Relaxed structures from a DFT study of the asymmetric 52.2° grain boundary (3 -4 0)/(2 -11 10) (Σ75) in CsCl-type IrAl

They can include metastable forms and reference structures, such as a clean host or a free molecule. Learned potentials proposed many of the starting structures, and made any amorphous part.

A form of the boundary (161 Al and 161 Ir atoms), relaxed in r2SCAN:
322
Lattice="8.9808 0 0.0017 -2.9936 14.968 -0.0012 -0.6515 -5.7418 33.1001" pbc="T T T"
Ir 1.502 0.01 0.004
Ir 4.49 0 0
Al -0.01 12.881 0.328
Al 2.984 12.878 0.326
Al 5.973 12.882 0.328
Ir -1.51 10.773 0.613
Ir 1.485 10.77 0.606
Ir 4.476 10.778 0.602
Al -0.011 8.671 0.904
Al 2.991 8.674 0.914
Al 5.985 8.675 0.909
Ir 1.504 6.581 1.19
Ir 4.496 6.59 1.186
Ir 7.491 6.59 1.188
Al 0.019 4.491 1.488
Al 3.006 4.493 1.489
Al 6.001 4.492 1.482
Ir 7.504 2.373 1.743
Ir 1.508 2.386 1.78
Ir 4.497 2.38 1.755
Al -0.006 0.288 2.124
Al 2.987 0.286 2.117
Al 5.991 0.283 2.112
Ir -1.515 13.18 2.395
Ir 1.484 13.163 2.397
Ir 4.472 13.169 2.407
Al -0.014 11.069 2.704
Al 2.97 11.068 2.711
Al 5.961 11.07 2.693
Ir -1.503 8.967 3.001
Ir 1.477 8.956 2.985
Ir 4.491 8.976 2.992
Al 0.013 6.87 3.331
Al 3.015 6.875 3.332
Al 5.995 6.868 3.322
Ir 4.504 4.781 3.529
Ir 7.517 4.774 3.511
Ir 1.527 4.783 3.572
Al 6.022 2.669 3.797
Al 0.05 2.68 3.873
Al 3.007 2.673 3.868
Ir 1.487 0.584 4.213
Ir 4.486 0.561 4.163
Ir 7.48 0.589 4.195
Al -0.04 13.46 4.551
Al 2.98 13.469 4.596
Al 5.935 13.486 4.573
Ir -1.548 11.369 4.733
Ir 1.461 11.358 4.748
Ir 4.458 11.366 4.755
Al 2.929 9.244 5.056
Al -0.07 9.253 5.221
Al 6.074 9.253 5.211
Ir -1.482 7.156 5.374
Ir 1.511 7.15 5.407
Ir 4.529 7.16 5.368
Al 0.066 5.077 5.717
Al 3.069 5.086 5.732
Al 5.996 5.084 5.707
Ir 4.588 2.974 5.798
Ir 7.524 3.005 5.8
Ir 1.582 2.934 5.989
Al 5.924 0.799 6.413
Al 3.009 0.859 6.376
Al -0.005 0.883 6.486
Ir 1.387 13.723 6.603
Ir -1.556 13.77 6.64
Ir 4.481 13.772 6.706
Al -0.233 11.515 6.818
Al 5.93 11.599 6.844
Al 2.931 11.723 6.903
Ir 4.406 9.449 7.009
Ir 1.503 9.589 7.148
Al 0.071 7.372 7.573
Ir 7.474 5.335 7.7
Al 6.122 7.57 7.733
Al -0.038 3.316 7.838
Ir 1.65 5.345 7.839
Ir 4.568 5.435 7.804
Al 3.424 3.119 7.93
Ir 6.124 2.612 8.025
Al 3.014 7.54 7.978
Ir -0.811 9.311 8.793
Al 2.772 -0.713 8.875
Al 5.755 9.986 8.944
Ir -1.755 12.134 8.997
Ir 3.192 10.644 9.111
Al 0.787 11.322 9.11
Al 4.661 12.746 9.091
Ir 5.188 -1.446 9.299
Ir 0.187 -0.122 9.29
Al 6.68 0.623 9.318
Ir 4.089 1.377 9.671
Al 1.606 1.972 9.769
Ir -0.849 2.699 9.995
Al 5.557 3.558 10.09
Ir 3.085 4.21 10.099
Al 0.553 4.849 10.071
Al 4.661 6.313 10.169
Ir 7.113 5.531 10.374
Ir 2.182 6.872 10.464
Al -0.302 7.591 10.458
Ir 6.179 8.277 10.735
Al 3.692 8.892 10.743
Ir 1.209 9.68 10.968
Al -1.289 10.418 10.97
Ir 5.197 11.111 11.128
Al 2.674 11.843 11.193
Al 0.68 -1.751 11.251
Ir 0.177 12.525 11.29
Ir 7.164 -1.057 11.449
Al 4.658 -0.346 11.484
Ir 2.151 0.299 11.636
Al -0.329 0.983 11.671
Ir 6.13 1.716 11.9
Al 3.635 2.431 11.905
Ir 1.159 3.135 12.081
Al -1.355 3.833 12.164
Ir 5.11 4.543 12.333
Al 2.634 5.24 12.36
Ir 0.156 5.914 12.505
Al 6.659 6.618 12.584
Ir 4.174 7.305 12.701
Al 1.678 7.976 12.737
Ir -0.798 8.702 12.91
Al 5.688 9.394 12.952
Ir 3.196 10.104 13.092
Al 0.685 10.802 13.136
Ir -1.812 11.51 13.273
Al 4.672 12.216 13.347
Ir 5.167 -2.061 13.475
Al 2.662 -1.369 13.537
Ir 0.167 -0.673 13.64
Al 6.654 0.03 13.726
Ir 4.141 0.714 13.852
Al 1.661 1.416 13.901
Ir -0.826 2.117 14.056
Al 5.646 2.813 14.135
Ir 3.15 3.512 14.271
Al 0.666 4.216 14.345
Ir 7.146 4.913 14.484
Al 4.653 5.617 14.584
Ir 2.173 6.318 14.676
Al -0.319 7.013 14.76
Ir 6.168 7.71 14.886
Al 3.676 8.408 14.956
Ir 1.194 9.107 15.077
Al -1.308 9.806 15.148
Ir 5.177 10.504 15.267
Al 2.678 11.199 15.352
Al 0.674 -2.369 15.542
Ir 0.179 11.898 15.456
Ir 7.158 -1.67 15.653
Al 4.655 -0.971 15.747
Ir 2.154 -0.279 15.839
Al -0.329 0.418 15.928
Ir 6.154 1.117 16.039
Al 3.66 1.812 16.133
Ir 1.171 2.51 16.238
Al -1.321 3.211 16.334
Ir 5.16 3.908 16.454
Al 2.671 4.612 16.55
Ir 0.181 5.317 16.646
Al 6.663 6.014 16.766
Ir 4.171 6.715 16.862
Al 1.682 7.413 16.967
Ir -0.812 8.108 17.061
Al 5.67 8.807 17.172
Ir 3.188 9.504 17.261
Al 0.686 10.196 17.353
Ir -1.816 10.895 17.447
Ir 5.163 -2.673 17.644
Al 4.668 11.594 17.558
Al 2.664 -1.974 17.748
Ir 0.165 -1.279 17.833
Al 6.65 -0.581 17.952
Ir 4.147 0.117 18.023
Al 1.666 0.816 18.144
Ir -0.826 1.514 18.214
Al 5.661 2.212 18.34
Ir 3.169 2.907 18.424
Al 0.689 3.608 18.516
Ir -1.804 4.312 18.616
Al 4.676 5.008 18.755
Ir 2.191 5.713 18.829
Al -0.305 6.412 18.965
Ir 6.168 7.108 19.044
Al 3.681 7.808 19.199
Ir 1.201 8.511 19.248
Al -1.312 9.195 19.374
Ir 5.174 9.898 19.46
Al 2.68 10.593 19.563
Ir 0.175 11.285 19.625
Al 0.67 -2.991 19.753
Ir 7.154 -2.285 19.827
Al 4.657 -1.578 19.964
Ir 2.146 -0.879 20.008
Al -0.347 -0.17 20.148
Ir 6.14 0.523 20.19
Al 3.664 1.249 20.363
Ir 1.168 1.92 20.399
Al -1.318 2.607 20.516
Ir 5.185 3.311 20.595
Al 2.708 3.984 20.74
Ir 0.232 4.682 20.767
Al 6.697 5.392 20.936
Ir 4.183 6.09 21.019
Al 1.707 6.793 21.195
Ir -0.788 7.508 21.2
Al 5.671 8.242 21.429
Ir 3.191 8.926 21.464
Al 0.684 9.571 21.616
Ir -1.822 10.282 21.651
Ir 5.165 -3.3 21.81
Al 4.662 10.976 21.849
Al 2.668 -2.618 21.907
Ir 0.145 -1.886 21.972
Al 6.63 -1.193 22.13
Ir 4.133 -0.455 22.132
Al 1.65 0.333 22.357
Ir -0.838 0.947 22.365
Al 5.644 1.634 22.642
Ir 3.159 2.353 22.636
Ir -1.771 3.694 22.726
Al 0.681 2.912 22.931
Al 4.789 4.376 23.029
Ir 2.257 5.015 23.001
Al -0.215 5.667 23.01
Ir 6.191 6.526 23.104
Al 3.735 7.253 23.331
Ir 1.253 7.848 23.429
Al -1.338 8.602 23.782
Ir 5.155 9.347 23.81
Ir 0.154 10.671 23.801
Al 0.681 -3.521 24.009
Al 4.555 -2.097 23.99
Ir 2.15 -1.419 23.989
Ir 7.097 -2.91 24.103
Al -0.413 -0.761 24.156
Al 2.57 9.937 24.225
Ir 6.153 -0.086 24.307
Al 2.328 1.685 25.122
Ir -0.782 6.613 25.075
Al 1.918 6.106 25.17
Ir 0.773 3.79 25.296
Ir 3.692 3.88 25.261
Al 5.379 5.908 25.262
Al -0.78 1.655 25.367
Ir -2.132 3.89 25.4
Al 5.27 1.853 25.527
Ir 3.839 -0.364 25.952
Ir 0.936 -0.225 26.091
Al 2.411 -2.498 26.197
Al -0.589 -2.374 26.256
Al 5.575 -2.29 26.282
Ir 0.861 -4.548 26.394
Ir 3.955 -4.499 26.497
Ir 6.898 -4.545 26.46
Al 5.347 8.342 26.614
Al -0.582 8.425 26.687
Al 2.333 8.366 26.724
Ir 3.76 6.291 27.111
Ir -2.183 6.22 27.3
Ir 0.753 6.251 27.302
Al -0.654 4.141 27.393
Al 2.272 4.139 27.368
Al 5.276 4.148 27.383
Ir 0.813 2.065 27.732
Ir 3.831 2.074 27.693
Ir 6.823 2.069 27.726
Al -0.732 -0.029 27.889
Al 5.412 -0.028 27.879
Al 2.413 -0.02 28.044
Ir 0.884 -2.142 28.345
Ir 3.88 -2.133 28.352
Ir 6.89 -2.145 28.367
Al -0.593 -4.261 28.527
Al 2.362 -4.244 28.504
Al 5.382 -4.236 28.549
Ir -2.138 8.636 28.905
Ir 3.855 8.641 28.887
Ir 0.855 8.664 28.937
Al 5.291 6.545 29.227
Al 2.335 6.552 29.232
Al -0.68 6.555 29.303
Ir 3.815 4.442 29.528
Ir 0.838 4.444 29.571
Ir -2.175 4.451 29.589
Al 2.327 2.35 29.768
Al -0.653 2.357 29.778
Al 5.329 2.355 29.769
Ir 0.851 0.249 30.108
Ir 3.865 0.269 30.115
Ir 6.845 0.258 30.099
Al -0.619 -1.845 30.407
Al 2.372 -1.843 30.389
Al 5.356 -1.844 30.396
Ir 6.857 -3.956 30.705
Ir 0.87 -3.944 30.693
Ir 3.858 -3.938 30.703
Al -0.649 8.941 30.988
Al 2.355 8.939 30.983
Al 5.347 8.937 30.976
Ir 0.845 6.844 31.345
Ir 3.833 6.839 31.32
Ir -2.162 6.851 31.357
Al -0.66 4.733 31.618
Al 2.336 4.732 31.611
Al 5.323 4.734 31.612
Ir -2.149 2.635 31.912
Ir 0.846 2.635 31.914
Ir 3.838 2.643 31.91
Al -0.643 0.55 32.191
Al 2.351 0.551 32.186
Al 5.353 0.554 32.196
Ir 0.866 -1.554 32.498
Ir 3.857 -1.545 32.494
Ir 6.851 -1.548 32.487
Al -0.631 -3.657 32.772
Al 2.357 -3.653 32.774
Al 5.352 -3.656 32.772
Ir 3.84 9.215 33.096

A form of the boundary (159 Al and 159 Ir atoms), relaxed in r2SCAN:
318
Lattice="8.9808 0 -0.0036 -2.9936 14.968 0.0076 -1.7561 -1.0719 32.7541" pbc="T T T"
Al 0 0 0
Al 5.974 0.015 0
Ir -1.494 12.878 0.26
Ir 1.496 12.881 0.264
Ir 4.493 12.884 0.263
Al -0.002 10.783 0.543
Al 5.991 10.785 0.545
Al 2.998 10.785 0.552
Ir -1.495 8.686 0.862
Ir 1.497 8.68 0.868
Ir 4.492 8.689 0.861
Al 0.002 6.572 1.217
Al 2.992 6.577 1.213
Al 5.982 6.581 1.216
Ir 1.495 4.46 1.526
Ir 4.49 4.466 1.526
Ir 7.481 4.464 1.539
Al -0.002 2.375 1.873
Al 2.995 2.374 1.869
Al 5.985 2.374 1.871
Ir 1.501 0.296 2.111
Ir 4.489 0.302 2.115
Ir 7.484 0.307 2.105
Al 0 13.183 2.371
Al 2.987 13.182 2.359
Al 6 13.184 2.367
Ir -1.488 11.077 2.617
Ir 1.489 11.068 2.613
Ir 4.5 11.066 2.61
Al 0.006 8.947 2.965
Al 2.983 8.949 2.973
Al 5.999 8.959 2.972
Ir 1.497 6.845 3.272
Ir -1.498 6.86 3.267
Ir 4.483 6.881 3.258
Al 0.011 4.757 3.646
Al 2.994 4.761 3.61
Al 5.967 4.773 3.63
Ir 1.502 2.658 3.948
Ir 4.492 2.656 3.971
Ir 7.47 2.668 3.967
Al -0.002 0.603 4.293
Al 3.022 0.608 4.339
Al 5.966 0.6 4.323
Ir 1.485 13.473 4.444
Ir 4.487 13.475 4.387
Ir -1.469 13.485 4.457
Al 2.989 11.33 4.642
Al -0.019 11.325 4.713
Al 6.037 11.35 4.699
Ir -1.484 9.245 5
Ir 1.498 9.214 4.988
Ir 4.492 9.242 4.99
Al -0.012 7.178 5.41
Al 5.984 7.17 5.419
Al 2.967 7.137 5.488
Ir 4.492 5.033 5.627
Ir 1.518 5.05 5.65
Ir 7.46 5.036 5.674
Al -0.039 2.958 6.154
Al 3.032 3.031 6.228
Al 5.989 2.958 6.28
Ir 1.499 0.905 6.381
Ir 7.465 0.859 6.403
Al -3.004 13.747 6.518
Al 3.001 13.685 6.525
Ir 4.49 0.872 6.567
Ir 1.532 11.51 6.629
Ir 4.479 11.641 6.583
Al -0.008 13.733 6.698
Ir -1.469 11.628 6.788
Al 6.057 9.441 7.076
Al 2.981 9.501 7.158
Ir 4.477 7.515 7.449
Ir -1.455 7.441 7.51
Ir 1.408 7.538 7.507
Al 0.044 5.346 7.587
Al 5.882 5.433 7.666
Al -0.031 9.694 7.761
Ir 1.452 3.21 8.194
Al 0.064 1.036 8.694
Al 3.027 11.723 8.68
Ir 4.491 13.882 8.66
Ir 5.546 11.012 8.821
Ir 2.543 0.29 8.94
Ir 0.462 12.357 8.856
Al -1.954 13.03 8.869
Al 1.968 14.502 8.887
Al 4.021 2.374 8.996
Ir 6.532 1.598 9.116
Al -0.899 3.613 9.494
Al 3.074 4.955 9.536
Ir 5.555 4.289 9.732
Ir 0.688 5.763 9.842
Al -1.839 6.378 9.829
Al 2.231 7.885 9.868
Ir 4.623 7.052 10.038
Ir -0.338 8.495 10.104
Al 6.16 9.103 10.125
Ir 3.579 9.962 10.464
Al 1.086 10.57 10.473
Ir -1.411 11.354 10.737
Al 5.046 12.173 10.819
Ir 2.55 12.797 10.861
Al 0.03 13.534 10.934
Al 7.037 -0.063 10.993
Ir -2.432 14.249 11.011
Al 2.046 1.422 11.108
Ir 4.53 0.619 11.19
Ir -0.416 1.975 11.412
Al 6.088 2.628 11.476
Ir 3.578 3.351 11.646
Al 1.146 4.021 11.563
Ir -1.345 4.751 11.82
Al 5.108 5.433 11.902
Ir 2.628 6.142 12.017
Al 0.137 6.855 12.053
Ir 6.613 7.532 12.199
Al 4.112 8.232 12.236
Ir 1.604 8.92 12.382
Al -0.877 9.61 12.424
Ir 5.604 10.327 12.634
Al 3.1 11.029 12.672
Ir 0.62 11.753 12.823
Al -1.898 12.462 12.876
Ir 4.57 13.18 13.021
Al 2.065 13.879 13.089
Ir 2.573 -0.393 13.204
Al 0.079 0.3 13.287
Ir 6.549 0.967 13.41
Al 4.078 1.688 13.482
Ir 1.581 2.369 13.589
Al -0.89 3.061 13.671
Ir 5.627 3.768 13.82
Al 3.106 4.462 13.865
Ir 0.617 5.153 13.994
Al -1.868 5.856 14.077
Ir 4.614 6.553 14.203
Al 2.114 7.24 14.259
Ir -0.382 7.95 14.382
Al 6.104 8.647 14.467
Ir 3.594 9.336 14.581
Al 1.115 10.038 14.655
Ir -1.368 10.748 14.788
Al 5.103 11.434 14.859
Ir 2.613 12.146 14.99
Al 0.111 12.848 15.066
Ir -2.391 13.544 15.177
Al 4.09 14.249 15.294
Ir 4.588 -0.025 15.399
Al 2.095 0.683 15.478
Ir -0.401 1.372 15.587
Al 6.09 2.072 15.691
Ir 3.593 2.769 15.78
Al 1.109 3.469 15.876
Ir -1.375 4.163 15.999
Al 5.105 4.862 16.086
Ir 2.612 5.56 16.183
Al 0.118 6.255 16.27
Ir 6.599 6.955 16.373
Al 4.1 7.655 16.483
Ir 1.606 8.35 16.571
Al -0.887 9.048 16.668
Ir 5.593 9.747 16.755
Al 3.109 10.441 16.878
Ir 0.625 11.141 16.974
Al -1.873 11.838 17.063
Ir 4.619 12.538 17.166
Al 2.123 13.227 17.276
Ir -0.37 13.935 17.355
Al 0.128 -0.339 17.459
Ir 6.609 0.366 17.576
Al 4.107 1.062 17.688
Ir 1.605 1.764 17.764
Al -0.885 2.477 17.895
Ir 5.586 3.162 17.966
Al 3.103 3.872 18.098
Ir 0.624 4.574 18.173
Al -1.886 5.263 18.287
Ir 4.6 5.96 18.372
Al 2.104 6.67 18.495
Ir -0.396 7.357 18.551
Al 6.086 8.054 18.677
Ir 3.601 8.757 18.76
Al 1.112 9.448 18.889
Ir -1.409 10.142 18.934
Al 5.108 10.849 19.083
Ir 2.637 11.541 19.165
Al 0.14 12.222 19.272
Ir -2.331 12.943 19.344
Al 4.139 13.61 19.466
Ir 1.645 14.303 19.55
Al 2.153 0.031 19.665
Ir -0.352 0.73 19.733
Al 6.115 1.448 19.878
Ir 3.598 2.157 19.93
Al 1.118 2.881 20.082
Ir -1.387 3.583 20.12
Al 5.095 4.3 20.329
Ir 2.614 4.99 20.372
Al 0.106 5.678 20.518
Ir -2.395 6.378 20.555
Al 4.081 7.055 20.7
Ir 1.589 7.768 20.736
Al -0.89 8.477 20.852
Ir 5.562 9.159 20.933
Ir 0.64 10.559 21.107
Al 3.072 9.889 21.191
Al -1.87 11.282 21.278
Ir 4.634 11.935 21.342
Al 2.171 12.488 21.645
Ir -0.312 13.291 21.563
Ir 6.649 -0.339 21.743
Al 4.188 0.376 21.82
Al -2.819 13.973 21.761
Ir 1.668 1.113 21.893
Al -0.828 1.737 21.935
Ir 5.628 2.556 22.017
Al 3.132 3.34 22.281
Ir 0.639 3.948 22.29
Al -1.942 4.807 22.629
Ir 4.556 5.415 22.65
Ir -0.405 6.858 22.716
Al 1.987 6.025 22.886
Al 6.057 7.532 22.925
Ir 3.53 8.147 22.912
Ir -1.337 9.621 23.022
Al 1.144 8.955 23.217
Al 5.117 10.297 23.26
Ir -2.314 12.312 23.637
Al 0.197 11.537 23.758
Ir 1.675 13.621 23.814
Al 2.25 -0.592 23.867
Al 6.172 0.88 23.885
Ir 3.756 1.554 23.897
Ir -1.328 2.898 23.933
Ir -0.273 0.028 24.094
Al 1.191 2.187 24.074
Al 4.154 12.874 24.06
Ir 2.766 10.7 24.56
Al 4.249 4.217 24.993
Al -1.664 8.477 25.088
Ir 2.81 6.372 25.247
Ir 5.672 6.469 25.244
Al 4.174 8.564 25.166
Ir -0.259 6.395 25.304
Al 1.237 4.41 25.596
Al -1.839 4.469 25.678
Ir 5.686 2.282 25.965
Al 4.226 0.177 26.056
Ir 2.685 2.4 26.125
Al 1.217 0.225 26.229
Al 7.222 0.163 26.236
Ir -0.261 2.269 26.171
Ir -0.272 13.038 26.187
Ir 2.719 13.005 26.373
Ir -3.248 13.051 26.351
Al 1.186 10.88 26.526
Al -1.772 10.952 26.474
Al 4.257 10.952 26.6
Ir -3.242 8.874 27.08
Ir -0.274 8.877 27.126
Ir 2.7 8.86 27.103
Al -1.766 6.74 27.335
Al 4.23 6.732 27.344
Al 1.251 6.774 27.265
Ir -0.274 4.668 27.764
Ir 2.72 4.696 27.766
Ir 5.702 4.666 27.754
Al 4.237 2.586 28.041
Al -1.819 2.56 28.055
Al 1.229 2.58 28.112
Ir 2.733 0.437 28.31
Ir 5.687 0.425 28.297
Ir -0.269 0.435 28.367
Al -1.748 13.31 28.431
Al 1.196 13.302 28.415
Al 4.22 13.307 28.461
Ir -3.252 11.243 28.786
Ir -0.274 11.254 28.783
Ir 2.716 11.252 28.806
Al -1.749 9.137 29.124
Al 1.224 9.149 29.144
Al 4.207 9.153 29.107
Ir -0.265 7.029 29.496
Ir 5.715 7.05 29.487
Ir 2.721 7.065 29.482
Al -1.781 4.951 29.782
Al 1.235 4.961 29.781
Al 4.212 4.963 29.789
Ir -0.282 2.844 30.143
Ir 2.728 2.843 30.141
Ir 5.706 2.833 30.137
Al -1.782 0.726 30.387
Al 1.231 0.728 30.395
Al 4.218 0.727 30.383
Ir -3.266 13.603 30.648
Ir -0.271 13.608 30.639
Ir 2.717 13.614 30.643
Al -1.767 11.536 30.883
Al 1.223 11.536 30.885
Al 4.22 11.535 30.881
Ir -3.263 9.446 31.215
Ir -0.272 9.445 31.228
Ir 2.723 9.45 31.228
Al -1.764 7.329 31.537
Al 1.226 7.334 31.541
Al 4.215 7.338 31.537
Ir -0.274 5.221 31.893
Ir 2.721 5.23 31.885
Ir 5.713 5.224 31.892
Al -1.773 3.125 32.209
Al 1.22 3.125 32.202
Al 4.22 3.127 32.211
Ir -0.275 1.026 32.491
Ir 2.722 1.029 32.49
Ir 5.712 1.032 32.494
Al 1.237 -1.073 32.746
